Relaxed structures from a DFT study of interstitial P in HfZrO4 (P-1)

They can include metastable forms and reference structures, such as a clean host or a free molecule. Learned potentials proposed many of the starting structures, and made any amorphous part.

A periodic cell (Hf24O96PZr24, charge +5), relaxed in r2SCAN:
145
Lattice="4.2063 -10.4216 -5.2528 -4.2767 -10.3946 5.2606 -6.9153 -0.0147 -10.4522" pbc="T T T"
Zr -3.67 -10.689 -14.173
O -2.538 -9.124 -13.022
O -4.329 -11.326 -12.246
O -4.284 -6.096 -12.246
Zr -1.036 -10.352 -11.971
Hf -3.154 -7.631 -11.557
Hf -3.188 -12.846 -11.535
O -4.841 -8.71 -11.26
O -4.862 -13.918 -11.224
O -6.769 -16.929 -10.561
O -1.606 -11.734 -10.561
O -6.678 -1.306 -10.553
O -6.679 -11.738 -10.542
O -6.669 -6.502 -10.543
O -1.955 -9.164 -10.373
O -3.853 -6.985 -9.653
O -3.882 -12.208 -9.613
Hf -5.966 -18.448 -9.48
Hf -5.593 -8.039 -9.364
Hf -0.518 -7.973 -9.354
Hf -5.615 -2.84 -9.376
O -3.86 -17.639 -9.303
Hf -5.597 -13.264 -9.343
Zr -7.912 -15.845 -8.912
Zr -2.591 -15.726 -8.926
Zr -7.803 -10.672 -8.92
Zr -2.713 -10.656 -8.919
Zr -7.789 -5.431 -8.887
Zr -2.713 -5.431 -8.945
O 0.695 -9.492 -8.783
O -4.427 -4.336 -8.654
O -4.405 -14.854 -8.629
O -4.428 -9.561 -8.641
O -6.279 -17.031 -7.953
O -1.116 -11.785 -7.953
O -1.102 -6.562 -7.973
P -3.665 -18.453 -7.9
O -6.241 -11.805 -7.929
O -6.224 -6.594 -7.912
O -6.21 -1.358 -7.939
O -6.722 -14.3 -7.698
O -1.633 -14.284 -7.726
O -6.74 -9.077 -7.714
O -1.605 -9.043 -7.749
O -6.723 -3.855 -7.706
O -3.472 -16.924 -7.19
O 1.7 -11.273 -7.064
O -8.545 -11.298 -6.991
O -3.418 -11.308 -7.002
O -3.41 -6.078 -7.018
O -8.509 -6.115 -6.87
Zr -0.046 -10.204 -6.771
Zr -5.236 -15.41 -6.725
Zr -5.137 -10.218 -6.734
Zr -5.131 -4.989 -6.746
O -4.084 -18.956 -6.398
Hf -7.402 -12.822 -6.307
Hf -2.244 -12.81 -6.283
Hf -7.359 -7.701 -6.325
Hf -2.227 -7.587 -6.318
O 1.102 -8.661 -6.087
Hf -1.931 -17.881 -6.034
O -3.922 -14.014 -6.005
O -9.105 -13.885 -5.986
O -3.968 -8.651 -6.011
O -3.944 -3.447 -6.04
O -9.141 -8.676 -5.945
O -5.819 -16.903 -5.334
O -5.808 -11.749 -5.32
O -0.696 -11.668 -5.327
O -5.91 -6.502 -5.267
O -0.674 -6.476 -5.339
O -0.532 -16.791 -5.202
O -6.3 -14.35 -5.107
O -1.151 -14.306 -5.1
O -6.287 -9.194 -5.117
O -1.199 -9.131 -5.108
O -6.23 -3.928 -5.099
O -1.139 -3.906 -5.119
O -3.016 -17.283 -4.476
O 2.124 -12.182 -4.433
O -8.175 -12.094 -4.402
O -3.037 -12.124 -4.411
O 2.153 -6.999 -4.437
O -2.995 -6.915 -4.417
O -2.987 -1.701 -4.446
Hf -4.676 -7.945 -4.184
Hf -4.714 -13.256 -4.126
Hf 0.416 -13.221 -4.124
Hf 0.4 -8.027 -4.142
Hf -4.654 -2.793 -4.13
Zr -6.89 -10.743 -3.747
Zr -1.815 -10.622 -3.718
Zr -1.756 -5.408 -3.696
Zr -1.788 -15.742 -3.611
O 1.581 -14.77 -3.413
O -3.536 -14.708 -3.378
O 1.543 -9.563 -3.445
O -3.491 -4.291 -3.408
O -3.752 -9.522 -3.318
O -8.645 -9.31 -3.319
O -0.247 -16.977 -2.671
O -0.259 -11.767 -2.731
O -5.372 -11.705 -2.691
O -0.19 -6.57 -2.722
O -6.385 -8.645 -2.635
O -5.232 -6.478 -2.606
O -0.744 -19.466 -2.529
O -0.713 -14.262 -2.471
O -5.865 -14.217 -2.486
O -0.761 -9.057 -2.495
O -0.687 -3.845 -2.493
O -2.581 -16.475 -1.786
O -7.693 -11.222 -1.8
O -2.475 -11.268 -1.738
O -2.457 -6.046 -1.746
Zr -4.299 -15.352 -1.476
Zr 0.879 -15.421 -1.503
Zr 0.846 -10.2 -1.513
Zr 0.881 -4.994 -1.501
Zr -4.14 -4.918 -1.491
Zr -4.11 -10.266 -1.418
Hf -1.466 -18.014 -1.13
Hf -6.512 -12.772 -1.053
Hf -1.318 -7.593 -1.063
Hf -1.315 -2.378 -1.091
Hf -1.326 -12.839 -1.033
O -3.077 -13.863 -0.773
O -3.039 -3.398 -0.781
O -3.072 -8.629 -0.744
O -4.928 -11.672 -0.065
O -0.419 -19.592 0.062
O -0.262 -14.357 0.141
O -0.244 -9.15 0.118
O -5.377 -9.095 0.089
O -0.247 -3.934 0.128
O -2.108 -12.148 0.835
O -2.019 -6.976 0.906
Hf -3.834 -13.213 1.124
Hf -3.705 -8.008 1.207
Zr -6.066 -10.605 1.564
O -2.675 -14.736 1.827
O -2.62 -9.557 1.841
O -4.47 -11.75 2.536
Zr -3.382 -10.232 3.715

A periodic cell (Hf24O96PZr24, charge -2, atomic moments summing to 0.7 μB), relaxed in r2SCAN:
145
Lattice="4.2063 -10.4216 -5.2528 -4.2767 -10.3946 5.2606 -6.9153 -0.0147 -10.4522" pbc="T T T"
Zr -3.557 -10.65 -14.175
O -2.15 -11.954 -13.101
O -2.555 -9.058 -12.955
O -4.353 -11.3 -12.237
O -4.317 -6.087 -12.244
Zr -0.889 -10.198 -12.101
Hf -3.142 -7.625 -11.553
Hf -3.172 -12.843 -11.531
O -4.912 -13.887 -11.258
O -4.883 -8.674 -11.272
O -6.782 -16.86 -10.572
O -6.728 -11.702 -10.553
O -1.578 -11.704 -10.575
O -6.701 -6.503 -10.567
O -2.072 -9.148 -10.357
O -3.988 -17.201 -9.792
O -3.915 -12.166 -9.64
O -3.886 -6.991 -9.643
Hf -5.654 -18.392 -9.413
Hf -5.618 -8.05 -9.368
Hf -0.489 -8.076 -9.372
Hf -5.53 -2.836 -9.352
Hf -5.639 -13.235 -9.347
Zr -2.733 -15.851 -8.961
Zr -2.702 -10.652 -8.965
Zr -2.692 -5.467 -8.952
Zr -7.884 -15.839 -8.92
Zr -7.848 -10.655 -8.912
Zr -7.82 -5.421 -8.937
O -4.447 -9.557 -8.669
O -4.478 -4.459 -8.69
O -4.452 -14.724 -8.639
O 0.705 -9.55 -8.624
O -6.304 -16.965 -7.953
O -1.124 -11.783 -7.97
O -6.251 -6.606 -7.95
O -1.111 -6.585 -7.961
O -6.242 -11.777 -7.94
O -6.77 -14.269 -7.705
O -1.633 -14.269 -7.734
O -6.759 -9.08 -7.715
O -1.621 -9.077 -7.731
O -6.732 -3.929 -7.7
O -3.461 -16.529 -7.04
O -8.553 -11.329 -7.002
O -3.422 -11.289 -7.025
O 1.676 -11.314 -7.046
O -3.405 -6.1 -7.016
O -8.533 -6.017 -7.048
Zr -5.178 -15.423 -6.745
Zr -5.159 -10.188 -6.742
Zr -0.033 -10.202 -6.746
Zr -5.146 -5.005 -6.743
Hf -2.334 -18.06 -6.324
Hf -7.373 -12.832 -6.259
Hf -2.275 -12.813 -6.32
Hf -7.396 -7.561 -6.336
Hf -2.236 -7.607 -6.317
O -9.208 -8.452 -6.184
O 1.131 -8.657 -6.055
O -3.96 -3.459 -6.063
O -3.977 -13.89 -6.037
O -9.134 -13.844 -6.021
O -3.95 -8.679 -6.033
O -3.957 -19.189 -5.868
O -0.737 -16.931 -5.366
O -5.839 -16.94 -5.331
O -5.772 -11.668 -5.33
O -0.706 -11.707 -5.347
O -5.792 -6.482 -5.336
O -0.682 -6.487 -5.343
O -6.244 -14.424 -5.129
O -1.194 -14.36 -5.119
O -6.275 -9.09 -5.111
O -1.16 -9.145 -5.111
O -6.272 -3.928 -5.096
O -1.145 -3.932 -5.122
O -3.055 -17.353 -4.421
O -3.015 -12.173 -4.41
O 2.073 -12.152 -4.43
O -2.989 -6.955 -4.415
O 2.102 -6.927 -4.44
O -2.973 -1.757 -4.424
O -7.838 -12.55 -4.261
P -9.188 -10.456 -4.225
Hf -4.751 -13.241 -4.13
Hf 0.389 -13.233 -4.149
Hf -4.702 -8.022 -4.132
Hf 0.418 -8.034 -4.142
Hf -4.702 -2.804 -4.144
Zr -1.851 -15.856 -3.718
Zr -6.846 -10.585 -3.651
Zr -1.821 -10.649 -3.71
Zr -1.805 -5.429 -3.706
O 1.548 -14.749 -3.463
O -3.575 -14.741 -3.423
O -3.532 -9.55 -3.432
O 1.582 -9.542 -3.447
O -3.545 -4.343 -3.439
O -8.331 -8.861 -3.061
O -0.263 -16.976 -2.742
O -5.294 -11.817 -2.669
O -0.241 -11.78 -2.726
O -5.368 -6.571 -2.736
O -0.224 -6.564 -2.727
O -0.769 -19.467 -2.506
O -5.89 -14.285 -2.483
O -0.749 -14.266 -2.492
O -5.758 -9.068 -2.453
O -0.73 -9.055 -2.499
O -0.725 -3.863 -2.501
O -2.576 -16.481 -1.797
O -2.517 -11.284 -1.777
O -7.618 -11.242 -1.753
O -2.537 -6.091 -1.79
Zr -4.292 -15.392 -1.502
Zr 0.839 -15.394 -1.531
Zr -4.241 -10.201 -1.476
Zr 0.864 -10.197 -1.529
Zr -4.282 -5.003 -1.508
Zr 0.87 -4.978 -1.514
Hf -1.398 -18.013 -1.09
Hf -6.499 -12.798 -1.075
Hf -1.37 -12.809 -1.073
Hf -1.354 -7.597 -1.077
Hf -1.379 -2.403 -1.089
O -3.101 -13.87 -0.791
O -3.062 -8.675 -0.783
O -3.092 -3.488 -0.795
O 0.1 -1.332 -0.152
O -4.931 -11.69 -0.079
O -0.437 -19.466 0.088
O -0.301 -14.318 0.134
O -5.385 -9.139 0.149
O -0.274 -9.136 0.121
O -0.237 -3.931 0.115
O -2.132 -12.154 0.822
O -2.108 -6.949 0.821
Hf -3.857 -13.21 1.116
Hf -3.824 -8.032 1.121
Zr -6.055 -10.623 1.56
O -2.693 -14.723 1.826
O -2.665 -9.561 1.81
O -4.489 -11.76 2.523
Zr -3.353 -10.168 3.791

A periodic cell (Hf24O96PZr24, atomic moments summing to 0.7 μB), relaxed in r2SCAN:
145
Lattice="4.2063 -10.4216 -5.2528 -4.2767 -10.3946 5.2606 -6.9153 -0.0147 -10.4522" pbc="T T T"
Zr -3.56 -10.641 -14.198
O -2.468 -9.072 -12.978
O -4.308 -11.293 -12.273
O -4.338 -6.102 -12.259
Zr -0.932 -10.21 -11.935
Hf -3.169 -12.832 -11.558
Hf -3.163 -7.615 -11.561
O -4.9 -13.873 -11.272
O -4.867 -8.698 -11.271
O -6.803 -16.844 -10.585
O -6.725 -11.698 -10.561
O -1.588 -11.698 -10.578
O -6.705 -6.515 -10.567
O -6.709 -1.348 -10.591
O -2.056 -9.16 -10.352
O -4.006 -17.247 -9.741
O -3.914 -12.165 -9.658
O -3.883 -7.005 -9.655
Hf -5.773 -18.283 -9.446
Hf -5.644 -13.224 -9.356
Hf -5.626 -8.048 -9.368
Hf -0.485 -8.042 -9.378
Hf -5.568 -2.922 -9.349
Zr -2.698 -5.472 -8.958
Zr -7.922 -15.802 -8.924
Zr -2.746 -15.847 -8.949
Zr -7.854 -10.651 -8.912
Zr -2.729 -10.653 -8.936
Zr -7.84 -5.443 -8.937
O -4.46 -9.557 -8.658
O 0.675 -9.557 -8.677
O -4.502 -4.506 -8.691
O -4.467 -14.727 -8.647
O -6.335 -16.946 -7.961
O -1.138 -11.789 -7.972
O -1.116 -6.583 -7.974
O -6.268 -11.773 -7.937
O -6.262 -6.6 -7.944
O -6.234 -1.449 -7.914
O -6.785 -14.263 -7.711
O -1.639 -14.276 -7.735
O -6.77 -9.073 -7.708
O -1.629 -9.073 -7.736
O -6.739 -3.894 -7.711
O 1.685 -11.295 -7.052
O -3.476 -16.537 -7.044
O -8.586 -11.314 -6.98
O -3.44 -11.297 -7.02
O -3.409 -6.099 -7.013
O -8.551 -6.034 -7.033
Zr -0.044 -10.204 -6.76
Zr -5.189 -15.41 -6.749
Zr -5.174 -10.191 -6.739
Zr -5.153 -5.022 -6.733
Hf -2.287 -18.02 -6.312
Hf -7.413 -12.842 -6.267
Hf -2.271 -12.815 -6.32
Hf -7.396 -7.565 -6.324
Hf -2.243 -7.611 -6.318
O 1.111 -8.649 -6.079
O -9.206 -8.481 -6.135
O -3.981 -3.461 -6.07
O -3.987 -19.124 -5.978
O -9.148 -13.889 -6.027
O -3.976 -13.901 -6.036
O -3.965 -8.677 -6.032
O -0.722 -16.906 -5.357
O -0.703 -11.7 -5.353
O -0.691 -6.481 -5.35
O -5.851 -16.936 -5.345
O -5.802 -11.693 -5.318
O -5.82 -6.49 -5.322
O -6.267 -14.407 -5.125
O -1.179 -14.345 -5.123
O -6.277 -9.114 -5.1
O -1.169 -9.144 -5.114
O -6.283 -3.926 -5.1
O -1.166 -3.919 -5.134
O 2.098 -6.924 -4.455
O -3.042 -17.358 -4.422
O -3.017 -12.172 -4.416
O 2.112 -12.14 -4.444
O -2.996 -6.955 -4.415
O -3.001 -1.746 -4.444
O -7.97 -12.524 -4.277
P -9.066 -10.29 -4.329
Hf 0.396 -13.217 -4.16
Hf 0.41 -8.033 -4.151
Hf -4.736 -13.264 -4.14
Hf -4.704 -8.018 -4.13
Hf -4.712 -2.825 -4.137
Zr -1.847 -15.834 -3.718
Zr -6.768 -10.634 -3.656
Zr -1.824 -10.646 -3.714
Zr -1.808 -5.427 -3.716
O 1.552 -14.735 -3.463
O 1.598 -9.532 -3.453
O -3.58 -14.749 -3.428
O -3.555 -9.556 -3.43
O -3.549 -4.341 -3.443
O -8.465 -9.102 -3.293
O -0.271 -16.963 -2.744
O -5.304 -11.828 -2.677
O -0.232 -11.77 -2.735
O -5.368 -6.571 -2.719
O -0.232 -6.567 -2.737
O -0.791 -19.451 -2.526
O -5.906 -14.282 -2.492
O -0.755 -14.25 -2.506
O -5.802 -9.067 -2.459
O -0.723 -9.058 -2.501
O -0.732 -3.846 -2.511
O -2.588 -16.46 -1.804
O -2.524 -11.275 -1.781
O -7.663 -11.232 -1.795
O -2.53 -6.081 -1.792
Zr -4.31 -15.379 -1.502
Zr 0.834 -15.364 -1.547
Zr -4.241 -10.192 -1.474
Zr 0.862 -10.2 -1.538
Zr -4.262 -4.985 -1.509
Zr 0.844 -4.995 -1.527
Hf -1.445 -17.992 -1.117
Hf -6.531 -12.8 -1.08
Hf -1.377 -12.798 -1.077
Hf -1.356 -7.6 -1.086
Hf -1.356 -2.388 -1.091
O -3.11 -13.86 -0.796
O -3.073 -8.666 -0.79
O -3.075 -3.462 -0.806
O -4.955 -11.682 -0.088
O -0.46 -19.456 0.065
O -0.3 -14.308 0.121
O -5.397 -9.125 0.136
O -0.274 -9.138 0.118
O -0.264 -3.951 0.106
O -2.14 -12.143 0.821
O -2.117 -6.947 0.814
Hf -3.87 -13.199 1.101
Hf -3.836 -8.015 1.111
Zr -6.077 -10.621 1.541
O -2.717 -14.718 1.813
O -2.675 -9.541 1.812
O -4.493 -11.743 2.52
Zr -3.412 -10.153 3.728

A periodic cell (Hf24O96PZr24, charge +2, atomic moments summing to 0.7 μB), relaxed in r2SCAN:
145
Lattice="4.2063 -10.4216 -5.2528 -4.2767 -10.3946 5.2606 -6.9153 -0.0147 -10.4522" pbc="T T T"
Zr -3.64 -10.673 -14.21
O -2.423 -9.04 -12.995
O -4.306 -11.296 -12.274
O -4.324 -6.096 -12.252
Zr -0.94 -10.258 -11.966
Hf -3.173 -12.824 -11.553
Hf -3.157 -7.611 -11.54
O -4.88 -13.895 -11.261
O -4.852 -8.701 -11.256
O -6.732 -16.909 -10.551
O -6.717 -11.707 -10.551
O -1.587 -11.709 -10.599
O -6.698 -6.518 -10.552
O -2.056 -9.164 -10.365
O -3.909 -12.166 -9.657
O -3.946 -17.367 -9.642
O -3.891 -6.966 -9.649
Hf -5.63 -13.231 -9.357
Hf -5.607 -8.042 -9.361
Hf -0.499 -8.036 -9.4
Hf -5.649 -2.864 -9.372
Hf -5.752 -18.253 -9.328
Zr -7.92 -15.802 -8.911
Zr -2.736 -15.84 -8.926
Zr -2.716 -10.651 -8.937
Zr -7.848 -10.637 -8.923
Zr -7.843 -5.463 -8.921
Zr -2.697 -5.443 -8.942
O -4.444 -9.555 -8.651
O 0.648 -9.566 -8.708
O -4.423 -4.321 -8.662
O -4.468 -14.75 -8.649
O -1.135 -11.795 -7.971
O -1.112 -6.584 -7.977
O -6.209 -1.34 -7.992
O -6.314 -16.919 -7.927
O -6.268 -11.769 -7.927
O -6.222 -6.558 -7.938
O -6.773 -14.257 -7.709
O -1.641 -14.288 -7.73
O -1.626 -9.069 -7.739
O -6.741 -9.05 -7.687
O -6.739 -3.847 -7.723
O 1.678 -11.305 -7.059
O -3.46 -16.505 -7.017
O -8.595 -11.341 -7.032
O -3.427 -11.302 -7.015
O -8.56 -6.142 -6.991
O -3.41 -6.08 -7.023
Zr -0.049 -10.206 -6.759
Zr -5.173 -15.391 -6.725
Zr -5.135 -10.193 -6.732
Zr -5.126 -4.966 -6.743
Hf -2.292 -18.024 -6.307
Hf -7.375 -12.841 -6.298
Hf -2.253 -12.817 -6.314
Hf -2.234 -7.601 -6.327
Hf -7.265 -7.536 -6.3
O -4.023 -19.102 -6.089
O 1.153 -8.69 -6.051
O -9.118 -13.875 -5.984
O -3.978 -13.888 -6.025
O -3.95 -8.664 -6.033
O -3.953 -3.464 -6.032
O -8.928 -8.788 -5.918
O -5.854 -16.901 -5.33
O -0.717 -16.92 -5.335
O -5.791 -11.708 -5.298
O -0.695 -11.707 -5.347
O -5.788 -6.462 -5.311
O -0.665 -6.492 -5.346
O -1.203 -14.366 -5.109
O -6.308 -14.336 -5.097
P -8.784 -10.225 -5.068
O -6.213 -9.108 -5.067
O -1.158 -9.142 -5.115
O -6.279 -3.925 -5.101
O -1.149 -3.935 -5.126
O -3.043 -17.387 -4.424
O -2.998 -12.173 -4.406
O 2.056 -12.166 -4.425
O -8.16 -12.11 -4.369
O 2.14 -6.954 -4.436
O -2.974 -6.948 -4.42
O -3.006 -1.757 -4.437
Hf -4.692 -13.272 -4.129
Hf 0.362 -13.252 -4.128
Hf -4.662 -8.009 -4.113
Hf 0.406 -8.027 -4.144
Hf -4.712 -2.841 -4.121
Zr -1.838 -15.866 -3.704
Zr -1.81 -10.645 -3.707
Zr -1.798 -5.43 -3.7
Zr -6.68 -10.655 -3.61
O -8.662 -9.561 -3.563
O -3.568 -14.781 -3.424
O 1.563 -14.757 -3.422
O -3.55 -9.556 -3.412
O 1.594 -9.528 -3.438
O -3.539 -4.34 -3.418
O -0.251 -16.989 -2.711
O -5.268 -11.819 -2.675
O -0.235 -11.779 -2.719
O -5.366 -6.584 -2.703
O -0.214 -6.565 -2.725
O -0.834 -19.466 -2.517
O -5.876 -14.267 -2.481
O -0.749 -14.275 -2.488
O -5.824 -9.08 -2.453
O -0.714 -9.059 -2.494
O -0.721 -3.864 -2.5
O -2.567 -16.496 -1.784
O -7.636 -11.264 -1.8
O -2.515 -11.282 -1.772
O -2.532 -6.098 -1.789
Zr -4.295 -15.401 -1.499
Zr 0.845 -15.388 -1.526
Zr -4.213 -10.19 -1.45
Zr 0.859 -10.197 -1.518
Zr -4.273 -5.015 -1.499
Zr 0.86 -4.991 -1.506
Hf -1.425 -18.011 -1.084
Hf -6.504 -12.815 -1.052
Hf -1.369 -12.805 -1.072
Hf -1.345 -7.594 -1.078
Hf -1.429 -2.444 -1.096
O -3.095 -13.879 -0.79
O -3.056 -8.675 -0.768
O -3.107 -3.503 -0.768
O -4.95 -11.686 -0.088
O 0.082 -1.388 -0.147
O -0.285 -19.514 0.091
O -0.285 -14.336 0.125
O -5.396 -9.13 0.137
O -0.262 -9.136 0.129
O -0.272 -3.972 0.117
O -2.143 -12.129 0.817
O -2.113 -6.945 0.821
Hf -3.859 -13.221 1.087
Hf -3.835 -8.014 1.117
Zr -6.127 -10.621 1.508
O -2.698 -14.714 1.832
O -2.681 -9.52 1.859
O -4.535 -11.779 2.493
Zr -3.58 -10.307 3.641

A periodic cell (Hf24O96PZr24, charge +4, atomic moments summing to 0.8 μB), relaxed in r2SCAN:
145
Lattice="4.2063 -10.4216 -5.2528 -4.2767 -10.3946 5.2606 -6.9153 -0.0147 -10.4522" pbc="T T T"
Zr -3.633 -10.679 -14.171
O -2.54 -9.072 -12.979
O -4.29 -6.082 -12.275
O -4.321 -11.298 -12.249
Zr -0.943 -10.207 -11.981
Hf -3.121 -7.585 -11.56
Hf -3.163 -12.807 -11.543
O -4.88 -13.875 -11.269
O -4.852 -8.66 -11.3
O -6.703 -11.72 -10.562
O -1.575 -11.714 -10.582
O -6.743 -6.449 -10.628
O -6.68 -1.292 -10.557
O -6.709 -16.919 -10.543
O -2.046 -9.138 -10.364
O -3.879 -6.918 -9.686
O -3.887 -12.177 -9.642
O -3.838 -17.48 -9.458
Hf -5.609 -13.25 -9.374
Hf -5.528 -8.022 -9.429
Hf -0.479 -8.024 -9.381
Hf -5.564 -2.788 -9.376
Hf -5.774 -18.476 -9.294
Zr -7.776 -10.743 -8.961
Zr -2.668 -10.65 -8.957
Zr -7.797 -5.236 -9.004
Zr -7.86 -15.832 -8.924
Zr -2.673 -5.42 -8.936
Zr -2.675 -15.669 -8.789
O -4.466 -14.786 -8.663
O 0.669 -9.559 -8.693
O -4.388 -9.516 -8.661
O -4.444 -4.346 -8.649
O -6.398 -6.614 -8.098
O -6.238 -11.794 -7.952
O -1.114 -11.784 -7.962
O -1.134 -6.572 -7.956
O -6.255 -16.984 -7.93
O -6.226 -1.362 -7.944
O -6.708 -9.158 -7.775
O -6.75 -14.26 -7.707
O -1.624 -14.245 -7.72
O -1.625 -9.059 -7.726
Hf -8.231 -7.85 -7.665
O -6.743 -3.847 -7.743
O -3.425 -16.431 -6.959
O -8.567 -11.285 -7.018
O -3.417 -11.279 -7.035
O 1.706 -11.283 -7.046
O -3.495 -6.156 -7.039
O -8.567 -6.008 -6.965
Zr -5.093 -10.201 -6.778
Zr -0.034 -10.187 -6.756
Zr -5.155 -4.991 -6.795
Zr -5.196 -15.372 -6.697
Hf -2.309 -18.008 -6.313
Hf -7.379 -12.79 -6.286
Hf -2.256 -12.782 -6.289
Hf -2.245 -7.609 -6.315
O 1.171 -8.671 -6.064
O -4.019 -19.063 -6.046
O -9.088 -13.859 -6.006
O -3.999 -13.83 -6.037
O -9.056 -8.606 -5.961
O -3.955 -3.51 -6.048
O -4.02 -8.687 -5.919
O -0.689 -6.492 -5.359
O -5.836 -16.865 -5.309
O -0.702 -16.908 -5.329
O -0.68 -11.689 -5.338
O -5.839 -11.561 -5.299
P -7.149 -7.617 -5.328
O -5.947 -6.581 -5.266
O -6.302 -14.291 -5.08
O -1.173 -14.34 -5.127
O -1.161 -9.131 -5.116
O -6.248 -3.966 -5.112
O -1.139 -3.936 -5.121
O -6.433 -8.954 -4.966
O -3.017 -17.376 -4.396
O 2.123 -12.173 -4.437
O -8.129 -12.149 -4.382
O -3.009 -12.126 -4.412
O 2.159 -6.964 -4.445
O -2.97 -6.925 -4.388
O -2.974 -1.773 -4.421
Hf 0.384 -13.219 -4.151
Hf 0.422 -8.016 -4.16
Hf -4.72 -13.202 -4.116
Hf -4.675 -2.815 -4.143
Hf -4.549 -8.033 -3.989
Zr -1.856 -15.818 -3.701
Zr -1.77 -10.644 -3.693
Zr -1.767 -5.399 -3.691
Zr -6.986 -10.665 -3.59
O 1.537 -14.747 -3.46
O 1.572 -9.552 -3.453
O -3.58 -14.733 -3.431
O -8.713 -9.537 -3.4
O -3.534 -4.344 -3.405
O -3.482 -9.534 -3.341
O -0.214 -6.557 -2.757
O -0.241 -16.984 -2.717
O -5.365 -11.776 -2.675
O -0.218 -11.767 -2.721
O -5.336 -6.542 -2.694
O -5.883 -14.268 -2.47
O -0.756 -14.252 -2.506
O -5.816 -9.059 -2.453
O -0.713 -9.043 -2.49
O -0.702 -3.828 -2.514
O -2.548 -16.474 -1.783
O -2.523 -11.291 -1.776
O -7.689 -11.296 -1.742
O -2.502 -6.088 -1.725
Zr 0.907 -4.968 -1.552
Zr -4.288 -15.392 -1.495
Zr 0.813 -15.366 -1.508
Zr -4.251 -10.218 -1.46
Zr 0.87 -10.187 -1.53
Zr -4.212 -4.98 -1.479
Hf -1.4 -17.994 -1.086
Hf -1.381 -12.81 -1.089
Hf -1.317 -7.612 -1.092
Hf -1.352 -2.378 -1.096
Hf -6.495 -12.823 -1.05
O -3.1 -13.867 -0.791
O -3.046 -3.456 -0.793
O -3.06 -8.675 -0.712
O -4.94 -11.688 -0.068
O -0.281 -19.557 0.102
O -0.286 -14.328 0.122
O -5.431 -9.138 0.135
O -0.256 -9.126 0.13
O -0.213 -3.856 0.071
O -2.153 -12.11 0.809
O -2.039 -6.992 1.007
Hf -3.85 -13.217 1.1
Hf -3.963 -7.998 1.062
Zr -6.097 -10.629 1.552
O -2.67 -14.725 1.794
O -2.514 -9.331 1.956
O -4.447 -11.722 2.535
O -4.933 -9.058 2.729
Zr -3.419 -10.258 3.748
